Relaxed point defects in MoSc3N4 (I-43m)

Each is one defect in a periodic cell, named by the atoms that it adds and removes. Nearby atoms may have rearranged, and its site needn't be the most stable one. Unless it was free, the lattice is the bulk crystal's, which may come from another functional.

One Mo vacancy (Mo15N64Sc48, charge -5, atomic moments summing to 0.9 μB), loosely relaxed in r2SCAN:
127
Lattice="-8.8646 -8.8646 0 -8.8646 0 -8.8646 0 -8.8646 -8.8646" pbc="T T T"
Mo -9.89 -9.889 -16.747
Sc -14.447 -14.447 -16.627
Sc -12.17 -12.17 -16.625
Sc -14.448 -16.634 -14.454
Sc -16.632 -14.448 -14.453
Sc -7.761 -9.925 -14.499
Sc -9.92 -7.765 -14.495
N -14.444 -14.445 -14.444
Sc -9.946 -12.169 -14.423
N -12.145 -12.147 -14.447
N -9.963 -9.963 -14.448
Sc -12.168 -9.946 -14.423
Mo -12.327 -14.271 -14.272
Mo -14.271 -12.327 -14.272
N -7.755 -7.756 -14.277
Mo -14.277 -14.278 -12.326
Mo -12.313 -12.314 -12.32
Sc -12.174 -16.624 -12.173
Sc -9.95 -14.419 -12.172
Sc -16.624 -12.171 -12.17
N -10.01 -12.207 -12.208
Sc -7.758 -12.176 -12.177
Sc -14.418 -9.952 -12.172
N -12.205 -10.011 -12.208
Sc -9.967 -9.97 -12.204
Sc -5.569 -9.955 -12.192
Sc -12.173 -7.759 -12.174
Sc -7.742 -7.742 -12.188
N -5.51 -7.712 -12.2
Sc -9.954 -5.57 -12.192
N -7.712 -5.511 -12.199
N -12.147 -14.442 -12.15
N -14.441 -12.149 -12.15
N -7.776 -9.961 -12.135
N -9.961 -7.779 -12.134
Sc -12.168 -14.419 -9.951
N -9.964 -14.448 -9.966
Sc -14.418 -12.17 -9.951
N -12.203 -12.205 -10.01
Sc -9.967 -12.2 -9.974
Sc -5.568 -12.19 -9.956
N -7.773 -12.134 -9.963
N -14.447 -9.965 -9.967
Sc -12.2 -9.969 -9.973
N -10.012 -10.012 -10.017
N -5.584 -9.957 -9.958
Sc -3.336 -9.987 -9.99
N -12.134 -7.774 -9.962
N -3.328 -7.769 -9.96
N -7.714 -7.713 -9.998
Sc -5.527 -7.741 -9.98
Sc -12.189 -5.569 -9.956
N -9.957 -5.585 -9.958
Sc -7.741 -5.524 -9.978
N -5.519 -5.521 -10.009
Sc -9.985 -3.338 -9.991
N -7.767 -3.332 -9.96
Mo -9.88 -16.746 -9.882
Sc -7.76 -14.485 -9.929
Mo -16.746 -9.886 -9.89
Sc -14.485 -7.763 -9.925
Mo -7.889 -9.84 -9.839
Mo -9.837 -7.888 -9.839
Mo -9.84 -9.842 -7.893
Mo -7.877 -7.878 -7.887
Sc -9.92 -14.484 -7.769
N -7.758 -14.278 -7.756
Sc -12.171 -12.17 -7.759
N -9.962 -12.135 -7.78
N -12.135 -9.962 -7.778
N -3.328 -9.954 -7.772
Sc -14.485 -9.921 -7.769
N -14.278 -7.758 -7.756
N -5.59 -7.762 -7.77
Sc -3.301 -7.769 -7.771
N -1.125 -7.766 -7.769
N -7.761 -5.594 -7.77
Sc -5.549 -5.548 -7.759
N -9.951 -3.327 -7.774
Sc -7.766 -3.299 -7.775
N -7.764 -1.124 -7.768
Sc -7.742 -12.184 -7.748
N -5.51 -12.198 -7.715
N -7.716 -9.988 -7.709
Sc -5.531 -9.983 -7.741
Sc -12.183 -7.743 -7.747
N -9.988 -7.717 -7.711
N -12.196 -5.511 -7.716
Sc -9.98 -5.531 -7.742
N -3.333 -5.521 -7.712
N -5.52 -3.333 -7.711
Sc -9.953 -12.189 -5.572
Sc -12.189 -9.954 -5.572
N -9.958 -9.958 -5.585
N -7.764 -7.766 -5.595
Sc -5.548 -7.759 -5.551
N -5.579 -5.58 -5.58
Sc -7.757 -5.55 -5.551
N -3.283 -3.283 -5.581
N -7.713 -12.195 -5.514
Sc -7.741 -9.98 -5.525
N -5.518 -10.01 -5.52
N -12.193 -7.712 -5.513
Sc -9.978 -7.742 -5.528
N -3.329 -7.712 -5.527
N -10.009 -5.519 -5.52
N -1.146 -5.531 -5.533
N -7.713 -3.332 -5.528
N -5.528 -1.149 -5.532
Mo -3.446 -5.419 -5.417
Mo -5.418 -3.448 -5.414
Mo -5.417 -5.416 -3.454
Mo -3.457 -3.458 -3.466
Sc -9.985 -9.988 -3.336
N -7.771 -9.953 -3.334
N -9.951 -7.774 -3.327
Sc -7.763 -7.767 -3.303
N -5.52 -7.71 -3.335
N -3.282 -5.579 -3.282
N -7.71 -5.522 -3.337
N -5.579 -3.282 -3.282
N -1.154 -3.349 -3.349
N -3.346 -1.154 -3.349
N -3.343 -3.344 -1.15
N -1.15 -1.151 -1.154
N -7.763 -7.763 -1.126
N -5.527 -5.529 -1.148

One N vacancy (Mo16N63Sc48, charge +1), loosely relaxed in r2SCAN:
127
Lattice="-8.8646 -8.8646 0 -8.8646 0 -8.8646 0 -8.8646 -8.8646" pbc="T T T"
Mo -16.741 -16.743 -16.762
Mo -9.842 -9.849 -16.757
Sc -14.422 -14.426 -16.623
Sc -12.177 -12.181 -16.631
Sc -14.345 -16.63 -14.411
N -14.451 -14.452 -14.442
Sc -16.628 -14.348 -14.41
N -12.155 -12.156 -14.448
Sc -9.98 -12.186 -14.425
Sc -7.734 -10.057 -14.393
Sc -12.181 -9.981 -14.423
N -9.938 -9.943 -14.448
Sc -10.056 -7.74 -14.389
Mo -12.324 -14.277 -14.273
Mo -14.277 -12.324 -14.273
Mo -14.28 -14.284 -12.321
Mo -12.312 -12.315 -12.318
Sc -12.163 -16.63 -12.169
N -12.154 -14.446 -12.152
Sc -9.972 -14.415 -12.179
Sc -16.628 -12.166 -12.169
N -14.444 -12.157 -12.151
N -10.014 -12.21 -12.214
Sc -7.762 -12.189 -12.163
Sc -14.413 -9.975 -12.182
N -12.207 -10.016 -12.211
Sc -9.984 -9.988 -12.206
Sc -5.55 -9.966 -12.179
N -7.775 -9.946 -12.171
Sc -12.185 -7.764 -12.163
N -9.942 -7.778 -12.167
N -5.539 -7.713 -12.222
Sc -9.964 -5.553 -12.177
N -7.711 -5.544 -12.22
Sc -7.741 -7.748 -12.08
Sc -12.174 -14.413 -9.968
N -9.956 -14.45 -9.96
Sc -7.744 -14.4 -9.988
Sc -14.409 -12.178 -9.968
N -12.205 -12.208 -10.015
Sc -9.99 -12.199 -9.99
Sc -5.548 -12.183 -9.968
N -7.773 -12.142 -9.961
N -14.445 -9.959 -9.961
Sc -12.196 -9.994 -9.988
N -10.012 -10.016 -10.018
N -5.581 -9.959 -9.957
Sc -3.331 -9.997 -9.989
N -12.141 -7.777 -9.961
N -3.284 -7.776 -9.962
Sc -14.398 -7.747 -9.988
N -7.712 -7.715 -9.986
Sc -5.511 -7.744 -9.974
Sc -12.18 -5.552 -9.968
N -9.957 -5.584 -9.956
Sc -7.742 -5.514 -9.973
N -5.523 -5.526 -10.013
Sc -9.993 -3.334 -9.99
N -7.773 -3.286 -9.961
Mo -9.846 -16.755 -9.854
Mo -16.753 -9.849 -9.856
Mo -7.888 -9.85 -9.848
Mo -9.848 -7.89 -9.847
Mo -9.843 -9.849 -7.894
Mo -7.873 -7.878 -7.881
N -7.773 -14.464 -7.766
Sc -12.174 -12.178 -7.767
Sc -7.746 -12.186 -7.763
N -9.95 -12.144 -7.781
N -12.14 -9.955 -7.779
N -3.282 -9.956 -7.777
N -14.459 -7.777 -7.768
Sc -12.181 -7.751 -7.763
N -5.582 -7.775 -7.775
Sc -3.316 -7.752 -7.764
N -7.77 -5.584 -7.774
Sc -5.542 -5.545 -7.759
N -9.952 -3.287 -7.778
Sc -7.749 -3.321 -7.763
Sc -9.972 -14.413 -7.746
N -5.523 -12.213 -7.715
Sc -14.407 -9.977 -7.746
N -7.717 -10.009 -7.723
Sc -5.531 -9.99 -7.749
N -10.003 -7.723 -7.721
N -1.122 -7.722 -7.714
N -12.208 -5.527 -7.717
Sc -9.985 -5.537 -7.748
N -3.336 -5.524 -7.718
N -5.52 -3.34 -7.717
N -7.716 -1.126 -7.717
Sc -9.979 -12.175 -5.56
Sc -12.17 -9.98 -5.558
N -9.953 -9.957 -5.588
N -7.77 -7.772 -5.586
Sc -5.546 -7.763 -5.559
N -5.571 -5.572 -5.58
Sc -7.761 -5.549 -5.56
N -3.292 -3.294 -5.582
N -7.713 -12.221 -5.531
Sc -7.743 -9.981 -5.54
N -5.518 -10.017 -5.527
N -12.219 -7.713 -5.531
Sc -9.979 -7.748 -5.538
N -3.318 -7.71 -5.532
N -10.015 -5.523 -5.525
N -1.141 -5.526 -5.521
N -7.71 -3.32 -5.532
N -5.521 -1.143 -5.522
Mo -3.442 -5.414 -5.41
Mo -5.414 -3.441 -5.411
Mo -5.409 -5.414 -3.46
Mo -3.45 -3.451 -3.455
N -5.515 -7.713 -3.351
Sc -9.987 -9.989 -3.333
N -7.776 -9.961 -3.295
N -9.957 -7.779 -3.291
Sc -7.739 -7.744 -3.333
N -3.284 -5.579 -3.284
N -7.711 -5.519 -3.35
N -5.577 -3.288 -3.284
N -1.151 -3.345 -3.347
N -3.342 -1.153 -3.345
N -7.72 -7.724 -1.15
N -5.526 -5.528 -1.151
N -3.341 -3.345 -1.151
N -1.149 -1.152 -1.153

One N vacancy (Mo16N63Sc48, charge -1, atomic moments summing to 1.7 μB), relaxed in r2SCAN:
127
Lattice="-8.8646 -8.8646 0 -8.8646 0 -8.8646 0 -8.8646 -8.8646" pbc="T T T"
Mo -9.844 -9.847 -16.752
Mo -16.736 -16.737 -16.743
Sc -14.397 -14.398 -16.657
Sc -12.185 -12.187 -16.615
N -12.166 -12.168 -14.465
Sc -14.395 -16.656 -14.396
Sc -16.654 -14.395 -14.395
Sc -9.98 -12.183 -14.419
Sc -12.182 -9.98 -14.419
N -9.954 -9.955 -14.448
Sc -7.743 -9.984 -14.398
N -7.753 -7.754 -14.447
Sc -9.982 -7.745 -14.399
Mo -12.29 -14.304 -14.305
Mo -14.303 -12.292 -14.308
Mo -14.317 -14.32 -12.299
Mo -12.322 -12.325 -12.342
Sc -12.187 -16.614 -12.187
N -12.176 -14.458 -12.173
Sc -9.989 -14.415 -12.186
Sc -16.612 -12.188 -12.187
N -14.455 -12.179 -12.174
N -10.016 -12.212 -12.212
Sc -7.762 -12.178 -12.178
Sc -14.413 -9.991 -12.187
N -12.21 -10.017 -12.211
Sc -9.987 -9.987 -12.198
Sc -5.551 -9.967 -12.17
Sc -12.176 -7.764 -12.178
Sc -7.736 -7.738 -12.205
N -5.529 -7.733 -12.197
Sc -9.964 -5.553 -12.169
N -7.733 -5.531 -12.196
N -7.779 -9.957 -12.149
N -9.955 -7.781 -12.149
Sc -12.189 -14.416 -9.986
N -9.953 -14.448 -9.953
Sc -7.745 -14.396 -9.986
Sc -14.413 -12.191 -9.988
N -12.208 -12.209 -10.015
Sc -9.988 -12.198 -9.987
Sc -5.55 -12.169 -9.964
N -7.778 -12.149 -9.957
N -14.446 -9.954 -9.953
Sc -12.198 -9.99 -9.988
N -10.013 -10.013 -10.016
N -5.582 -9.955 -9.953
Sc -3.329 -9.985 -9.985
N -12.148 -7.779 -9.958
N -3.281 -7.772 -9.956
Sc -14.394 -7.746 -9.987
N -7.719 -7.721 -10.014
Sc -5.533 -7.741 -9.984
Sc -12.167 -5.552 -9.963
N -9.954 -5.583 -9.953
Sc -7.739 -5.534 -9.984
N -5.526 -5.527 -9.977
Sc -9.984 -3.33 -9.984
N -7.771 -3.282 -9.956
Mo -9.838 -16.751 -9.838
Mo -16.752 -9.839 -9.836
Mo -7.892 -9.841 -9.838
Mo -9.84 -7.892 -9.84
Mo -9.846 -9.849 -7.893
Mo -7.879 -7.88 -7.887
N -7.751 -14.447 -7.753
Sc -12.177 -12.178 -7.765
N -9.955 -12.147 -7.78
N -12.147 -9.957 -7.779
N -3.28 -9.952 -7.776
N -14.446 -7.754 -7.753
N -5.577 -7.773 -7.771
N -7.771 -5.579 -7.77
Sc -5.55 -5.551 -7.758
N -9.95 -3.28 -7.777
Sc -9.987 -14.399 -7.744
Sc -7.737 -12.2 -7.738
N -5.528 -12.198 -7.734
Sc -14.397 -9.989 -7.744
N -7.72 -10.01 -7.719
Sc -5.535 -9.981 -7.742
Sc -12.197 -7.738 -7.738
N -10.008 -7.722 -7.719
Sc -3.325 -7.743 -7.744
N -1.141 -7.718 -7.715
N -12.197 -5.53 -7.734
Sc -9.979 -5.537 -7.742
N -3.336 -5.519 -7.71
Sc -7.741 -3.327 -7.744
N -5.518 -3.338 -7.711
N -7.715 -1.142 -7.715
Sc -9.958 -12.166 -5.552
Sc -12.165 -9.959 -5.552
N -9.954 -9.955 -5.581
N -7.769 -7.77 -5.577
N -5.573 -5.573 -5.571
N -3.282 -3.284 -5.581
N -7.737 -12.196 -5.531
Sc -7.738 -9.983 -5.534
N -5.525 -9.981 -5.525
Sc -5.549 -7.759 -5.548
N -12.195 -7.737 -5.531
Sc -9.98 -7.741 -5.535
N -3.334 -7.71 -5.521
N -9.981 -5.525 -5.524
Sc -7.758 -5.55 -5.548
N -1.133 -5.521 -5.521
N -7.709 -3.335 -5.521
N -5.52 -1.134 -5.521
Mo -3.456 -5.402 -5.4
Mo -5.401 -3.454 -5.402
Mo -3.447 -3.449 -3.458
Mo -5.409 -5.411 -3.449
Sc -9.983 -9.984 -3.329
N -7.774 -9.953 -3.28
N -9.951 -7.776 -3.28
Sc -7.741 -7.743 -3.328
N -5.518 -7.709 -3.336
N -3.284 -5.577 -3.282
N -7.708 -5.52 -3.335
N -5.577 -3.287 -3.283
N -1.155 -3.342 -3.341
N -3.341 -1.156 -3.341
N -3.338 -3.339 -1.155
N -7.714 -7.716 -1.145
N -5.52 -5.521 -1.132
N -1.144 -1.145 -1.147

One N vacancy (Mo16N63Sc48, charge -3), relaxed in r2SCAN:
127
Lattice="-8.8646 -8.8646 0 -8.8646 0 -8.8646 0 -8.8646 -8.8646" pbc="T T T"
Mo -9.838 -9.84 -16.753
Mo -16.74 -16.741 -16.744
Sc -14.381 -14.381 -16.602
Sc -12.185 -12.187 -16.611
N -12.172 -12.174 -14.465
N -7.756 -7.759 -14.452
Sc -14.378 -16.612 -14.376
Sc -16.608 -14.378 -14.375
Sc -9.989 -12.189 -14.418
Sc -12.188 -9.99 -14.418
N -9.953 -9.953 -14.449
Sc -7.736 -9.977 -14.396
Sc -9.975 -7.736 -14.397
Mo -12.263 -14.323 -14.324
Mo -14.322 -12.264 -14.325
Mo -12.342 -12.346 -12.356
Mo -14.326 -14.329 -12.268
Sc -12.185 -16.611 -12.188
N -12.177 -14.463 -12.178
Sc -9.996 -14.415 -12.195
Sc -16.61 -12.186 -12.188
N -14.46 -12.18 -12.179
N -10.012 -12.213 -12.213
Sc -7.757 -12.183 -12.184
Sc -14.412 -9.998 -12.196
N -12.21 -10.013 -12.213
Sc -9.989 -9.99 -12.202
N -7.781 -9.958 -12.151
Sc -5.55 -9.96 -12.172
Sc -12.182 -7.758 -12.184
N -9.956 -7.783 -12.15
N -5.527 -7.754 -12.183
Sc -7.729 -7.731 -12.215
Sc -9.957 -5.552 -12.172
N -7.754 -5.529 -12.183
Sc -12.193 -14.416 -9.996
N -9.952 -14.446 -9.953
Sc -7.735 -14.395 -9.98
Sc -14.414 -12.195 -9.997
N -12.209 -12.211 -10.012
Sc -9.99 -12.204 -9.99
N -7.78 -12.151 -9.957
Sc -5.548 -12.174 -9.953
N -14.445 -9.954 -9.953
Sc -12.204 -9.991 -9.99
N -10.016 -10.016 -10.019
N -5.583 -9.955 -9.955
Sc -3.331 -9.985 -9.984
N -12.149 -7.781 -9.957
N -3.28 -7.772 -9.953
Sc -14.394 -7.736 -9.98
N -7.721 -7.723 -10.019
Sc -5.534 -7.739 -9.988
N -9.954 -5.584 -9.955
Sc -12.172 -5.55 -9.951
Sc -7.736 -5.535 -9.988
N -5.531 -5.531 -9.957
Sc -9.984 -3.333 -9.983
N -7.771 -3.281 -9.953
Mo -9.835 -16.748 -9.837
Mo -16.748 -9.837 -9.835
Mo -7.895 -9.841 -9.84
Mo -9.84 -7.894 -9.842
Mo -9.847 -9.851 -7.896
Mo -7.882 -7.884 -7.891
N -7.754 -14.454 -7.755
Sc -12.18 -12.182 -7.76
N -5.526 -12.182 -7.754
N -9.955 -12.148 -7.783
N -12.148 -9.957 -7.782
N -3.277 -9.95 -7.774
N -14.453 -7.755 -7.756
N -5.577 -7.771 -7.771
N -7.77 -5.58 -7.77
Sc -5.551 -5.552 -7.764
N -12.182 -5.527 -7.754
N -9.948 -3.278 -7.775
Sc -9.979 -14.397 -7.735
Sc -7.728 -12.211 -7.73
Sc -14.395 -9.982 -7.735
N -7.723 -10.015 -7.723
Sc -5.539 -9.987 -7.739
Sc -12.209 -7.73 -7.729
N -10.014 -7.725 -7.723
Sc -3.328 -7.74 -7.741
N -1.143 -7.714 -7.713
Sc -9.985 -5.542 -7.74
N -3.336 -5.519 -7.709
Sc -7.739 -3.33 -7.741
N -5.518 -3.337 -7.709
N -7.712 -1.144 -7.713
Sc -9.949 -12.171 -5.552
Sc -12.168 -9.951 -5.552
N -9.955 -9.955 -5.583
N -7.768 -7.769 -5.581
Sc -5.553 -7.77 -5.553
Sc -7.77 -5.555 -5.554
N -5.579 -5.577 -5.573
N -3.281 -3.283 -5.58
N -7.757 -12.184 -5.529
Sc -7.737 -9.988 -5.537
N -5.532 -9.958 -5.53
N -12.183 -7.758 -5.528
Sc -9.986 -7.739 -5.538
N -3.336 -7.707 -5.521
N -9.958 -5.532 -5.531
N -1.139 -5.517 -5.523
N -7.706 -3.337 -5.521
N -5.515 -1.139 -5.523
Mo -3.464 -5.402 -5.398
Mo -5.401 -3.462 -5.399
Mo -5.407 -5.408 -3.46
Mo -3.448 -3.45 -3.459
Sc -9.982 -9.984 -3.334
N -7.773 -9.951 -3.28
N -9.95 -7.775 -3.279
Sc -7.74 -7.741 -3.332
N -5.52 -7.706 -3.336
N -3.284 -5.577 -3.281
N -7.705 -5.521 -3.335
N -5.577 -3.286 -3.282
N -1.158 -3.341 -3.339
N -3.339 -1.159 -3.338
N -3.336 -3.337 -1.155
N -7.712 -7.714 -1.145
N -5.517 -5.519 -1.135
N -1.143 -1.144 -1.147

One N vacancy (Mo16N63Sc48, charge -2, atomic moments summing to 0.9 μB), loosely relaxed in r2SCAN:
127
Lattice="-8.8646 -8.8646 0 -8.8646 0 -8.8646 0 -8.8646 -8.8646" pbc="T T T"
Mo -9.843 -9.844 -16.752
Mo -16.739 -16.737 -16.743
Sc -14.376 -14.398 -16.62
Sc -12.182 -12.189 -16.612
N -12.168 -12.173 -14.464
Sc -14.379 -16.61 -14.388
Sc -16.665 -14.393 -14.386
Sc -9.983 -12.191 -14.418
Sc -12.181 -9.986 -14.419
N -9.952 -9.955 -14.448
Sc -7.737 -9.977 -14.398
N -7.758 -7.752 -14.449
Sc -9.984 -7.744 -14.398
Mo -12.255 -14.32 -14.324
Mo -14.31 -12.293 -14.301
Mo -14.333 -14.314 -12.293
Mo -12.34 -12.326 -12.348
Sc -12.186 -16.609 -12.189
N -12.182 -14.453 -12.181
Sc -9.994 -14.412 -12.196
Sc -16.615 -12.186 -12.184
N -14.466 -12.172 -12.169
N -10.016 -12.211 -12.212
Sc -7.757 -12.182 -12.182
Sc -14.416 -9.992 -12.186
N -12.211 -10.013 -12.212
Sc -9.986 -9.99 -12.2
Sc -5.55 -9.961 -12.176
Sc -12.18 -7.762 -12.179
N -9.956 -7.782 -12.15
Sc -7.733 -7.736 -12.21
N -5.532 -7.739 -12.194
Sc -9.966 -5.552 -12.164
N -7.741 -5.529 -12.19
N -7.779 -9.957 -12.15
Sc -12.191 -14.412 -9.994
N -9.953 -14.447 -9.953
Sc -7.738 -14.396 -9.981
Sc -14.417 -12.191 -9.99
N -12.209 -12.209 -10.013
Sc -9.988 -12.202 -9.99
N -7.778 -12.151 -9.957
Sc -5.547 -12.175 -9.96
N -14.446 -9.953 -9.951
Sc -12.201 -9.99 -9.988
N -10.014 -10.016 -10.018
N -5.581 -9.957 -9.953
Sc -3.33 -9.986 -9.987
N -12.147 -7.78 -9.957
N -3.281 -7.771 -9.956
Sc -14.393 -7.74 -9.982
N -7.718 -7.723 -10.017
Sc -5.533 -7.738 -9.988
Sc -12.168 -5.552 -9.952
N -9.95 -5.584 -9.957
Sc -7.741 -5.535 -9.982
N -5.528 -5.526 -9.973
Sc -9.984 -3.331 -9.982
N -7.773 -3.281 -9.951
Mo -9.838 -16.749 -9.837
Mo -16.751 -9.837 -9.835
Mo -7.892 -9.843 -9.84
Mo -9.839 -7.895 -9.842
Mo -9.846 -9.852 -7.895
Mo -7.878 -7.885 -7.891
Sc -12.18 -12.179 -7.763
N -9.956 -12.149 -7.782
N -12.146 -9.957 -7.781
N -3.28 -9.952 -7.776
N -14.451 -7.757 -7.759
N -5.576 -7.774 -7.771
N -7.766 -5.58 -7.773
Sc -5.551 -5.551 -7.76
N -12.183 -5.528 -7.756
N -9.949 -3.279 -7.773
Sc -9.988 -14.398 -7.743
N -7.752 -14.449 -7.748
Sc -7.734 -12.205 -7.736
N -5.53 -12.198 -7.734
Sc -14.395 -9.982 -7.736
N -7.719 -10.014 -7.72
Sc -5.535 -9.983 -7.742
Sc -12.202 -7.734 -7.732
N -10.009 -7.726 -7.723
Sc -3.327 -7.742 -7.743
N -1.143 -7.715 -7.714
Sc -9.984 -5.542 -7.738
N -3.337 -5.52 -7.713
Sc -7.74 -3.328 -7.74
N -5.518 -3.338 -7.709
N -7.715 -1.141 -7.714
Sc -9.96 -12.164 -5.552
N -9.951 -9.959 -5.582
Sc -12.168 -9.948 -5.552
N -7.764 -7.773 -5.579
Sc -7.769 -5.554 -5.553
N -5.578 -5.574 -5.573
N -3.282 -3.284 -5.582
N -7.741 -12.192 -5.529
Sc -7.742 -9.981 -5.534
N -5.526 -9.982 -5.522
N -12.183 -7.756 -5.529
Sc -5.551 -7.761 -5.549
Sc -9.987 -7.737 -5.539
N -3.336 -7.713 -5.522
N -9.955 -5.531 -5.53
N -1.138 -5.521 -5.521
N -7.703 -3.334 -5.52
N -5.516 -1.137 -5.522
Mo -3.459 -5.404 -5.4
Mo -5.399 -3.461 -5.401
Mo -5.405 -5.411 -3.458
Mo -3.446 -3.45 -3.459
Sc -9.984 -9.981 -3.331
N -7.776 -9.95 -3.28
N -9.952 -7.772 -3.279
Sc -7.742 -7.74 -3.329
N -5.519 -7.707 -3.337
N -3.285 -5.579 -3.282
N -7.704 -5.521 -3.334
N -5.575 -3.287 -3.283
N -1.158 -3.341 -3.341
N -3.34 -1.156 -3.339
N -3.337 -3.337 -1.155
N -7.714 -7.715 -1.144
N -5.517 -5.52 -1.132
N -1.144 -1.144 -1.147

One N vacancy (Mo16N63Sc48, charge -4, atomic moments summing to 0.7 μB), relaxed in r2SCAN:
127
Lattice="-8.8646 -8.8646 0 -8.8646 0 -8.8646 0 -8.8646 -8.8646" pbc="T T T"
Mo -16.743 -16.745 -16.75
Mo -9.837 -9.84 -16.754
Sc -14.383 -14.384 -16.579
Sc -12.19 -12.191 -16.611
N -12.169 -12.172 -14.465
N -7.763 -7.764 -14.452
Sc -14.385 -16.586 -14.382
Sc -16.584 -14.386 -14.383
Sc -9.987 -12.186 -14.418
Sc -12.184 -9.988 -14.418
N -9.955 -9.955 -14.45
Sc -7.731 -9.973 -14.396
Sc -9.97 -7.733 -14.397
Mo -12.261 -14.319 -14.322
Mo -14.318 -12.26 -14.323
Mo -12.342 -12.346 -12.353
Mo -14.323 -14.326 -12.255
Sc -12.19 -16.611 -12.191
N -12.175 -14.462 -12.174
Sc -9.993 -14.414 -12.193
Sc -16.608 -12.192 -12.192
N -14.46 -12.179 -12.176
N -10.01 -12.211 -12.212
Sc -7.752 -12.182 -12.182
Sc -14.412 -9.996 -12.195
N -12.208 -10.011 -12.212
Sc -9.985 -9.986 -12.203
Sc -5.549 -9.953 -12.178
Sc -12.18 -7.753 -12.183
N -5.527 -7.752 -12.18
Sc -7.728 -7.73 -12.219
Sc -9.95 -5.551 -12.179
N -7.751 -5.529 -12.181
N -7.779 -9.959 -12.15
N -9.958 -7.78 -12.15
Sc -12.189 -14.415 -9.993
N -9.957 -14.448 -9.957
Sc -7.73 -14.395 -9.975
Sc -14.412 -12.193 -9.995
N -12.208 -12.21 -10.008
Sc -9.988 -12.206 -9.988
N -7.777 -12.15 -9.957
N -14.445 -9.958 -9.957
Sc -12.205 -9.99 -9.99
N -10.017 -10.017 -10.02
N -5.585 -9.955 -9.953
Sc -3.335 -9.986 -9.985
N -12.149 -7.778 -9.958
N -3.279 -7.773 -9.953
Sc -14.393 -7.731 -9.976
N -7.722 -7.723 -10.021
Sc -5.537 -7.738 -9.992
N -9.955 -5.586 -9.954
Sc -7.736 -5.538 -9.992
N -5.532 -5.532 -9.951
Sc -9.984 -3.337 -9.984
N -7.771 -3.281 -9.953
Sc -5.548 -12.18 -9.948
Sc -12.179 -5.549 -9.947
Mo -9.836 -16.75 -9.838
Mo -16.75 -9.838 -9.837
Mo -7.893 -9.841 -9.839
Mo -9.841 -7.892 -9.841
Mo -9.848 -9.85 -7.894
Mo -7.885 -7.886 -7.892
N -7.765 -14.455 -7.764
Sc -12.18 -12.183 -7.755
N -5.525 -12.181 -7.752
N -9.956 -12.149 -7.78
N -12.148 -9.957 -7.78
N -3.276 -9.949 -7.774
N -14.454 -7.767 -7.765
N -5.578 -7.773 -7.771
N -7.772 -5.58 -7.771
Sc -5.553 -5.555 -7.766
N -12.181 -5.527 -7.751
N -9.947 -3.277 -7.775
Sc -9.972 -14.397 -7.732
Sc -7.727 -12.218 -7.728
Sc -14.395 -9.975 -7.732
N -7.724 -10.017 -7.722
Sc -5.54 -9.989 -7.737
Sc -12.216 -7.727 -7.727
N -10.016 -7.727 -7.723
Sc -3.329 -7.739 -7.74
N -1.145 -7.714 -7.714
Sc -9.988 -5.542 -7.737
N -3.34 -5.522 -7.71
Sc -7.738 -3.332 -7.741
N -5.521 -3.341 -7.71
N -7.712 -1.146 -7.715
Sc -9.945 -12.18 -5.551
N -9.955 -9.955 -5.584
Sc -12.178 -9.947 -5.55
N -7.769 -7.769 -5.58
Sc -5.551 -7.768 -5.553
Sc -7.766 -5.552 -5.552
N -5.579 -5.58 -5.583
N -3.279 -3.28 -5.582
N -7.752 -12.184 -5.529
Sc -7.736 -9.991 -5.54
N -5.532 -9.955 -5.532
N -12.183 -7.753 -5.529
Sc -9.99 -7.738 -5.54
N -3.34 -7.708 -5.52
N -9.955 -5.533 -5.532
N -1.145 -5.515 -5.518
N -7.707 -3.34 -5.52
N -5.515 -1.147 -5.52
Mo -3.462 -5.407 -5.401
Mo -5.406 -3.462 -5.401
Mo -5.41 -5.411 -3.462
Mo -3.451 -3.453 -3.461
Sc -9.984 -9.985 -3.337
N -7.773 -9.952 -3.281
N -9.949 -7.776 -3.28
Sc -7.741 -7.742 -3.333
N -5.521 -7.708 -3.338
N -3.282 -5.576 -3.281
N -7.707 -5.522 -3.337
N -5.574 -3.285 -3.282
N -1.157 -3.339 -3.338
N -3.337 -1.159 -3.337
N -3.334 -3.335 -1.156
N -7.712 -7.715 -1.148
N -5.52 -5.522 -1.146
N -1.144 -1.145 -1.149
